Relaxed structures: Fm-3m Pt(111) on R-3m Bi(0001)

19 cells of Pt(111) on 7 of Bi(0001), with [2-53] along [41-50]; the film is strained by −1.3% and −1.3% in the plane and +2.0% along its normal. The learned potential PET-MAD placed the film on the substrate, for up to three pairs of terminations. DFT then relaxed up to 6 Å on each side of the interface, with the rest of the substrate held and the rest of the film rigid, and the same atoms of each slab alone.

The interface (Bi42Pt114), relaxed in r2SCAN+rVV10:
156
Lattice="-2.2618 11.7529 0 -9.0474 -7.8353 0 0 0 38.4" pbc="T T F"
Bi -9.053 -5.219 7.364
Bi -6.792 -1.302 7.364
Bi -2.268 -1.302 7.364
Bi -9.053 2.616 7.364
Bi -4.53 2.616 7.364
Bi -6.791 6.534 7.364
Bi -2.268 6.534 7.364
Bi -6.793 -3.911 8.965
Bi -9.055 0.007 8.965
Bi -4.531 0.007 8.965
Bi -0.007 0.007 8.965
Bi -6.793 3.925 8.965
Bi -2.269 3.925 8.965
Bi -4.531 7.842 8.965
Bi -9.05 -2.613 11.511
Bi -4.527 -2.613 11.511
Bi -6.788 1.305 11.511
Bi -2.265 1.305 11.511
Bi -9.05 5.223 11.511
Bi -4.527 5.223 11.511
Bi -2.265 9.14 11.511
Bi -9.029 -5.231 13.118
Bi -2.268 -1.285 13.115
Bi -9.071 2.599 13.116
Bi -6.788 -1.309 13.216
Bi -4.53 2.59 13.162
Bi -6.81 6.538 13.16
Bi -2.247 6.541 13.16
Bi -0.001 0.005 15.365
Bi -6.764 3.847 15.374
Bi -2.23 3.972 15.372
Bi -4.591 7.857 15.375
Bi -7.037 -3.999 15.507
Bi -4.315 -0.172 15.507
Bi -8.994 0.251 15.506
Bi -4.53 5.229 16.863
Bi -6.497 1.299 17.149
Bi -2.094 1.441 17.142
Bi -9.014 5.016 17.139
Bi -2.451 9.216 17.142
Bi -4.659 -2.865 17.154
Bi -9.2 -2.376 17.154
Pt -5.123 2.541 19.411
Pt -2.509 3.353 19.445
Pt -7.135 4.403 19.446
Pt -1.899 6.026 19.415
Pt -6.529 7.074 19.412
Pt -3.912 7.885 19.442
Pt -6.897 -5.476 19.531
Pt -8.924 -3.684 19.518
Pt -6.309 -2.818 19.479
Pt -3.657 -1.989 19.521
Pt -8.316 -0.971 19.479
Pt -5.716 -0.158 19.479
Pt -3.117 0.664 19.528
Pt -10.325 0.866 19.53
Pt -0.472 1.5 19.46
Pt -7.758 1.727 19.516
Pt -9.754 3.568 19.455
Pt -4.516 5.213 19.502
Pt -3.326 10.573 19.46
Pt -8.448 -5.166 21.829
Pt -5.817 -4.336 21.822
Pt -7.843 -2.488 21.835
Pt -5.233 -1.649 21.836
Pt -2.61 -0.834 21.829
Pt -9.878 -0.639 21.822
Pt -7.266 0.193 21.838
Pt -4.643 1.028 21.819
Pt -2.014 1.857 21.837
Pt -9.277 2.055 21.827
Pt -6.653 2.891 21.813
Pt -4.047 3.696 21.801
Pt -11.301 3.907 21.798
Pt -1.437 4.525 21.814
Pt -8.679 4.727 21.838
Pt -6.07 5.566 21.8
Pt -3.437 6.381 21.8
Pt -5.463 8.226 21.814
Pt -2.863 9.06 21.838
Pt -7.956 -6.668 24.116
Pt -7.357 -3.989 24.126
Pt -4.739 -3.163 24.114
Pt -9.386 -2.131 24.114
Pt -6.766 -1.305 24.13
Pt -4.145 -0.475 24.126
Pt -1.524 0.343 24.114
Pt -8.795 0.549 24.127
Pt -6.169 1.378 24.111
Pt -3.55 2.205 24.118
Pt -10.813 2.407 24.114
Pt -0.929 3.028 24.123
Pt -8.192 3.227 24.122
Pt -5.572 4.058 24.112
Pt -2.957 4.88 24.112
Pt -7.593 5.909 24.119
Pt -4.979 6.732 24.111
Pt -2.366 7.558 24.119
Pt -4.389 9.417 24.123
Pt -6.871 -5.49 26.402
Pt -8.895 -3.634 26.402
Pt -6.276 -2.809 26.402
Pt -3.657 -1.984 26.402
Pt -8.299 -0.953 26.402
Pt -5.68 -0.129 26.402
Pt -3.061 0.696 26.402
Pt -10.323 0.902 26.402
Pt -0.442 1.521 26.402
Pt -7.704 1.727 26.402
Pt -5.085 2.552 26.402
Pt -2.466 3.377 26.402
Pt -9.728 3.583 26.402
Pt -7.109 4.408 26.402
Pt -4.49 5.232 26.402
Pt -1.871 6.057 26.402
Pt -6.514 7.088 26.402
Pt -3.895 7.913 26.402
Pt -3.299 10.593 26.402
Pt -8.417 -5.148 28.698
Pt -5.798 -4.323 28.698
Pt -7.821 -2.467 28.698
Pt -5.202 -1.642 28.698
Pt -2.583 -0.818 28.698
Pt -9.845 -0.612 28.698
Pt -7.226 0.213 28.698
Pt -4.607 1.038 28.698
Pt -1.988 1.863 28.698
Pt -9.25 2.069 28.698
Pt -6.631 2.894 28.698
Pt -4.012 3.718 28.698
Pt -11.274 3.925 28.698
Pt -1.393 4.543 28.698
Pt -8.655 4.749 28.698
Pt -6.036 5.574 28.698
Pt -3.417 6.399 28.698
Pt -5.44 8.255 28.698
Pt -2.821 9.079 28.698
Pt -7.944 -6.661 31.034
Pt -7.348 -3.98 31.034
Pt -4.729 -3.155 31.034
Pt -9.372 -2.125 31.034
Pt -6.753 -1.3 31.034
Pt -4.134 -0.475 31.034
Pt -1.515 0.35 31.034
Pt -8.777 0.556 31.034
Pt -6.158 1.381 31.034
Pt -3.539 2.205 31.034
Pt -10.801 2.412 31.034
Pt -0.92 3.03 31.034
Pt -8.182 3.236 31.034
Pt -5.563 4.061 31.034
Pt -2.944 4.886 31.034
Pt -7.586 5.917 31.034
Pt -4.967 6.742 31.034
Pt -2.348 7.566 31.034
Pt -4.372 9.422 31.034

The strained slab of Fm-3m Pt(111) alone (Pt114), relaxed in r2SCAN+rVV10:
114
Lattice="-2.2618 11.7529 0 -9.0474 -7.8353 0 0 0 25.6" pbc="T T F"
Pt -6.91 -5.513 7.054
Pt -8.933 -3.658 7.054
Pt -6.314 -2.833 7.054
Pt -3.695 -2.008 7.054
Pt -8.338 -0.977 7.054
Pt -5.719 -0.152 7.054
Pt -3.1 0.673 7.054
Pt -10.362 0.879 7.054
Pt -0.481 1.497 7.054
Pt -7.743 1.704 7.054
Pt -5.124 2.528 7.053
Pt -2.505 3.353 7.053
Pt -9.767 3.559 7.054
Pt -7.148 4.384 7.054
Pt -4.529 5.209 7.053
Pt -1.91 6.034 7.053
Pt -6.552 7.065 7.053
Pt -3.933 7.889 7.053
Pt -3.338 10.57 7.053
Pt -8.454 -5.165 9.374
Pt -5.834 -4.341 9.375
Pt -7.858 -2.485 9.375
Pt -5.239 -1.66 9.375
Pt -2.62 -0.835 9.374
Pt -9.882 -0.629 9.374
Pt -7.263 0.196 9.375
Pt -4.644 1.021 9.374
Pt -2.025 1.846 9.374
Pt -9.287 2.052 9.374
Pt -6.668 2.876 9.374
Pt -4.049 3.702 9.374
Pt -1.43 4.526 9.374
Pt -8.692 4.732 9.375
Pt -6.073 5.557 9.374
Pt -3.454 6.382 9.374
Pt -5.477 8.238 9.374
Pt -2.859 9.062 9.374
Pt -2.264 11.743 9.374
Pt -7.954 -6.669 11.665
Pt -7.359 -3.989 11.665
Pt -4.74 -3.164 11.665
Pt -9.383 -2.133 11.665
Pt -6.764 -1.308 11.666
Pt -4.145 -0.483 11.665
Pt -1.526 0.342 11.665
Pt -8.788 0.548 11.666
Pt -6.168 1.372 11.665
Pt -3.55 2.197 11.665
Pt -10.811 2.404 11.665
Pt -0.931 3.022 11.665
Pt -8.192 3.228 11.665
Pt -5.573 4.053 11.665
Pt -2.954 4.878 11.665
Pt -7.597 5.908 11.665
Pt -4.978 6.733 11.665
Pt -2.359 7.558 11.665
Pt -4.383 9.414 11.665
Pt -6.863 -5.497 13.947
Pt -8.887 -3.641 13.947
Pt -6.268 -2.817 13.947
Pt -3.649 -1.992 13.947
Pt -8.292 -0.961 13.947
Pt -5.673 -0.136 13.947
Pt -3.054 0.689 13.947
Pt -10.316 0.895 13.947
Pt -0.435 1.513 13.947
Pt -7.697 1.72 13.947
Pt -5.078 2.544 13.947
Pt -2.459 3.369 13.947
Pt -9.72 3.575 13.947
Pt -7.101 4.4 13.947
Pt -4.482 5.225 13.947
Pt -1.864 6.05 13.947
Pt -6.506 7.081 13.947
Pt -3.887 7.905 13.947
Pt -3.292 10.586 13.947
Pt -8.409 -5.155 16.244
Pt -5.79 -4.33 16.244
Pt -7.814 -2.475 16.244
Pt -5.195 -1.65 16.244
Pt -2.576 -0.825 16.244
Pt -9.838 -0.619 16.244
Pt -7.219 0.206 16.244
Pt -4.6 1.031 16.244
Pt -1.981 1.855 16.244
Pt -9.243 2.061 16.244
Pt -6.624 2.886 16.244
Pt -4.005 3.711 16.244
Pt -11.266 3.917 16.244
Pt -1.386 4.536 16.244
Pt -8.647 4.742 16.244
Pt -6.028 5.567 16.244
Pt -3.409 6.392 16.244
Pt -5.433 8.247 16.244
Pt -2.814 9.072 16.244
Pt -7.936 -6.668 18.579
Pt -7.341 -3.988 18.579
Pt -4.722 -3.163 18.579
Pt -9.365 -2.132 18.579
Pt -6.746 -1.307 18.579
Pt -4.127 -0.483 18.579
Pt -1.508 0.342 18.579
Pt -8.77 0.549 18.579
Pt -6.151 1.373 18.579
Pt -3.532 2.198 18.579
Pt -10.793 2.404 18.579
Pt -0.913 3.023 18.579
Pt -8.174 3.229 18.579
Pt -5.555 4.054 18.579
Pt -2.936 4.879 18.579
Pt -7.579 5.91 18.579
Pt -4.96 6.734 18.579
Pt -2.341 7.559 18.579
Pt -4.365 9.415 18.579
